Relaxed surfaces of LiAlO2 (R-3m)

Miller indices refer to the conventional cell with roughly a = 2.8 Å, c = 16.6 Å. A slab's termination, or an adsorbate's site, needn't be the most stable one. Unless it was free, the lattice is the bulk crystal's, which may come from another functional.

A (01-15) slab (14 Al, 14 Li and 28 O atoms), relaxed in r2SCAN with the first 22 atoms held:
56
Lattice="5.7285 0 0 1.4321 6.848 0 0 0 27.9023" pbc="T T F"
O 2.864 0.96 11.905
O 5.728 0.96 11.905
O 1.432 5.249 12.042
O 4.296 5.249 12.042
Al 2.864 6.528 11.974
Al 5.728 6.528 11.974
Li 2.864 2.356 12.962
Li 5.728 2.356 12.962
O 2.864 6.31 13.883
O 5.728 6.31 13.883
O 2.864 3.751 14.019
O 5.728 3.751 14.019
Al 1.432 5.031 13.951
Al 4.296 5.031 13.951
Li 1.432 0.858 14.94
Li 4.296 0.858 14.94
Al 2.864 3.533 15.929
Al 5.728 3.533 15.929
O 1.432 4.813 15.86
O 4.296 4.813 15.86
O 1.432 2.254 15.997
O 4.296 2.254 15.997
Li 1.438 0.774 7.932
O 2.829 1.959 8.317
O 5.771 1.957 8.315
Al 4.298 3.175 8.604
O 2.88 4.422 8.631
Al 1.44 3.252 8.668
O 5.723 4.405 8.661
Li 4.369 5.72 9.184
Li 1.335 5.762 9.175
O 1.431 0.122 9.913
O 4.295 0.081 10.024
Al 2.881 1.388 10.151
Al 5.715 1.393 10.152
O 1.438 2.717 10.411
O 4.297 2.691 10.366
Li 2.869 4.065 10.968
Li 5.732 4.061 10.976
Li 2.861 6.001 16.926
Li 5.724 5.997 16.934
O 2.863 0.523 17.536
O 5.723 0.496 17.491
Al 1.445 1.82 17.75
Al 4.279 1.825 17.751
O 2.865 3.133 17.879
O 5.73 3.092 17.989
Li 1.529 4.299 18.727
Li 4.224 4.341 18.718
O 2.87 5.657 19.242
Al 1.424 6.81 19.234
Al 2.862 0.039 19.298
O 5.713 5.64 19.272
O 1.39 1.257 19.588
O 4.331 1.254 19.586
Li 5.722 2.439 19.97

A (01-15) slab (14 Al, 14 Li and 28 O atoms), relaxed in r2SCAN with the first 18 atoms held:
56
Lattice="2.8642 0 0 0 13.696 0 0 0 28.039" pbc="T T F"
Li 1.432 3.214 12.042
Li 0 10.062 12.042
O 0 0.32 12.962
Al 0 5.889 13.031
O 1.432 7.168 12.962
Al 1.432 12.737 13.031
O 1.432 4.61 13.099
O 0 11.458 13.099
Li 0 1.716 14.019
Li 1.432 8.564 14.019
O 0 5.671 14.94
O 1.432 12.519 14.94
Al 1.432 4.391 15.008
Al 0 11.239 15.008
O 0 3.112 15.077
O 1.432 9.96 15.077
Li 1.432 0.219 15.997
Li 0 7.067 15.997
O 0 9.169 7.205
Li 1.432 7.917 7.266
O 0 11.67 7.255
Al 1.432 10.531 7.424
Li 0 13.409 7.687
O 0 3.34 9.042
O 0 0.861 9.056
O 1.432 7.607 9.104
O 1.432 10.151 9.198
Al 1.432 2.219 9.278
Al 0 8.868 9.253
Li 0 5.085 9.581
Li 1.432 11.861 9.759
O 1.432 1.785 11.044
O 0 8.598 11.047
Al 0 0.517 11.072
O 0 6.072 11.109
Al 1.432 7.308 11.081
O 1.432 12.969 11.105
O 1.432 4.159 16.934
O 0 11.057 16.93
O 1.432 1.647 16.995
Al 0 2.915 16.967
O 0 8.53 16.992
Al 1.432 9.82 16.958
Li 1.432 5.268 18.28
Li 0 12.043 18.458
Al 1.432 1.213 18.761
O 1.432 6.977 18.841
Al 0 8.26 18.786
O 1.432 9.521 18.935
O 0 0.092 18.997
O 0 2.571 18.983
Li 0 3.72 20.351
Al 1.432 6.597 20.615
O 0 5.458 20.784
O 0 7.959 20.834
Li 1.432 9.211 20.773
